Relaxed surfaces of WSc2Ti6N9 (R3m)

Miller indices refer to the conventional cell with roughly a = 9.1 Å, c = 22.3 Å. A slab's termination, or an adsorbate's site, needn't be the most stable one. Unless it was free, the lattice is the bulk crystal's, which may come from another functional.

A (01-12) slab (54 N, 12 Sc, 36 Ti and 6 W atoms), relaxed in r2SCAN with the first 36 atoms held:
108
Lattice="9.0953 0 0 0 9.1281 0 0 0 25.7885" pbc="T T F"
Ti 4.548 1.531 11.846
Ti 4.548 4.611 11.791
Ti 1.495 7.584 11.838
Ti 4.548 7.597 11.849
Ti 7.6 7.584 11.838
N 0 9.081 11.814
N 3.063 9.118 11.811
N 6.032 9.118 11.811
Sc 1.511 1.547 11.861
Sc 7.584 1.547 11.861
N 0 3.14 11.868
N 3.06 3.093 11.896
N 6.035 3.093 11.896
Ti 1.499 4.642 11.882
Ti 7.597 4.642 11.882
N 0 6.115 11.861
N 3.035 6.11 11.871
N 6.061 6.11 11.871
N 4.548 4.44 13.893
Sc 3.027 0.036 14.009
Sc 6.068 0.036 14.009
N 1.506 1.595 14.038
N 4.548 1.611 14.003
N 7.589 1.595 14.038
Ti 2.974 3.043 14.021
Ti 6.122 3.043 14.021
Ti 0 3.085 14.047
N 1.527 4.608 14.007
N 7.568 4.608 14.007
Ti 0 6.094 13.957
N 1.511 7.575 13.954
N 7.584 7.575 13.954
N 4.548 7.669 13.997
Ti 0 0.145 14.082
W 3.173 6.061 14.062
W 5.923 6.061 14.062
N 0 9.053 7.305
N 0 2.969 7.424
N 3.03 0.018 7.508
N 6.066 0.018 7.508
N 3.05 2.966 7.518
N 6.045 2.966 7.518
Sc 1.526 4.569 7.539
Sc 7.57 4.569 7.539
N 0 6.164 7.564
N 3.06 6.155 7.551
N 6.036 6.155 7.551
W 1.445 1.436 7.743
W 7.65 1.436 7.743
Ti 4.548 1.524 7.704
Ti 4.548 4.678 7.729
Ti 1.536 7.624 7.706
Ti 7.559 7.624 7.706
Ti 4.548 7.661 7.726
W 0 0.057 9.588
N 1.532 1.541 9.741
N 4.548 1.49 9.689
N 7.563 1.541 9.741
Ti 0 3.039 9.673
Sc 3.022 3.095 9.732
Sc 6.073 3.095 9.732
N 1.482 4.622 9.703
N 4.548 4.635 9.72
N 7.613 4.622 9.703
Ti 3.049 6.125 9.729
Ti 6.046 6.125 9.729
N 1.503 7.624 9.688
N 4.548 7.639 9.724
N 7.592 7.624 9.688
Ti 3.019 9.126 9.712
Ti 6.076 9.126 9.712
Ti 0 6.097 9.754
W 4.548 4.712 16.02
Ti 1.479 1.598 16.143
Ti 4.548 1.604 16.134
Ti 7.616 1.598 16.143
N 0 3.121 16.143
N 3.04 3.098 16.147
N 6.055 3.098 16.147
Ti 1.543 4.598 16.106
Ti 7.553 4.598 16.106
Ti 4.548 7.573 16.124
Sc 1.521 7.651 16.131
Sc 7.574 7.651 16.131
N 0 0.089 16.167
N 3.063 0.082 16.207
N 6.032 0.082 16.207
N 0 6.07 16.162
N 3.013 6.133 16.231
N 6.083 6.133 16.231
Ti 3.015 3.043 18.119
Ti 6.081 3.043 18.119
Ti 0 3.075 18.126
Ti 0 0.089 18.158
Ti 3.047 0.117 18.166
Ti 6.048 0.117 18.166
Ti 0 6.097 18.151
N 1.528 1.586 18.327
N 4.548 1.584 18.303
N 7.568 1.586 18.327
N 4.548 4.538 18.261
N 1.469 4.578 18.301
N 7.626 4.578 18.301
Sc 2.999 6.147 18.349
Sc 6.096 6.147 18.349
N 1.464 7.693 18.347
N 7.631 7.693 18.347
N 4.548 7.756 18.33

A (01-12) slab (54 N, 12 Sc, 36 Ti and 6 W atoms), relaxed in r2SCAN with the first 36 atoms held:
108
Lattice="9.0953 0 0 0 9.1281 0 0 0 25.8574" pbc="T T F"
Ti 4.548 1.497 11.839
N 3.037 2.978 11.837
N 6.058 2.978 11.837
N 0 8.972 11.775
N 3.02 0.011 11.889
N 6.075 0.011 11.889
W 1.375 1.464 11.945
W 7.72 1.464 11.945
N 0 3.072 11.879
Sc 1.52 4.567 11.891
Sc 7.575 4.567 11.891
N 0 6.143 11.886
N 3.042 6.126 11.921
N 6.054 6.126 11.921
Ti 1.574 7.574 11.903
Ti 4.548 7.616 11.93
Ti 7.521 7.574 11.903
Ti 4.548 4.676 11.965
W 0 0.094 13.893
N 4.548 1.469 14.032
Ti 0 3.017 14.007
Sc 3.032 3.062 14.032
Sc 6.064 3.062 14.032
Ti 3.059 6.132 14.039
Ti 6.036 6.132 14.039
N 1.507 7.631 14.033
N 4.548 7.636 14.046
N 7.588 7.631 14.033
Ti 3.02 9.119 14.011
Ti 6.075 9.119 14.011
N 1.535 1.543 14.054
N 7.56 1.543 14.054
N 1.487 4.622 14.087
N 4.548 4.625 14.055
N 7.608 4.622 14.087
Ti 0 6.135 14.085
N 3.011 3.009 7.492
N 6.084 3.009 7.492
N 0 5.969 7.55
N 3.085 6.009 7.531
N 6.01 6.009 7.531
Sc 1.545 7.577 7.548
Sc 7.551 7.577 7.548
N 3.083 0.015 7.588
N 6.012 0.015 7.588
N 0 0.071 7.597
N 0 3.027 7.609
Ti 1.558 1.565 7.746
Ti 7.537 1.565 7.746
Ti 1.513 4.504 7.726
Ti 7.582 4.504 7.726
Ti 4.548 7.669 7.743
Ti 4.548 1.534 7.77
W 4.548 4.428 7.801
Ti 3.059 3.026 9.696
Ti 6.036 3.026 9.696
N 1.49 4.516 9.686
N 7.605 4.516 9.686
Ti 0 6.132 9.739
N 1.499 7.622 9.71
N 7.596 7.622 9.71
N 4.548 7.67 9.728
Ti 0 9.077 9.684
Ti 2.994 0.002 9.779
Ti 6.102 0.002 9.779
N 1.512 1.505 9.759
N 4.548 1.499 9.755
N 7.583 1.505 9.759
Ti 0 2.963 9.766
N 4.548 4.518 9.828
Sc 3.03 6.093 9.752
Sc 6.066 6.093 9.752
N 3.04 6.114 16.103
N 6.055 6.114 16.103
Ti 4.548 7.625 16.146
N 0 9.078 16.145
Sc 1.534 1.525 16.184
Ti 4.548 1.459 16.177
Sc 7.562 1.525 16.184
N 0 3.112 16.2
N 3.067 3.085 16.245
N 6.028 3.085 16.245
Ti 1.501 4.624 16.2
Ti 7.594 4.624 16.2
N 0 6.109 16.163
Ti 1.535 7.587 16.17
Ti 7.56 7.587 16.17
N 3.053 9.098 16.197
N 6.042 9.098 16.197
Ti 4.548 4.605 16.27
W 3.061 5.971 18.104
W 6.034 5.971 18.104
Ti 0 3.093 18.216
Ti 3.055 3.099 18.225
Ti 6.04 3.099 18.225
Ti 0 6.076 18.153
Ti 0 9.098 18.177
N 1.479 7.544 18.327
N 7.616 7.544 18.327
N 1.461 1.547 18.375
N 7.634 1.547 18.375
N 4.548 1.587 18.354
N 1.509 4.558 18.407
N 7.586 4.558 18.407
N 4.548 7.502 18.391
Sc 3.016 9.11 18.36
Sc 6.079 9.11 18.36
N 4.548 4.522 18.521
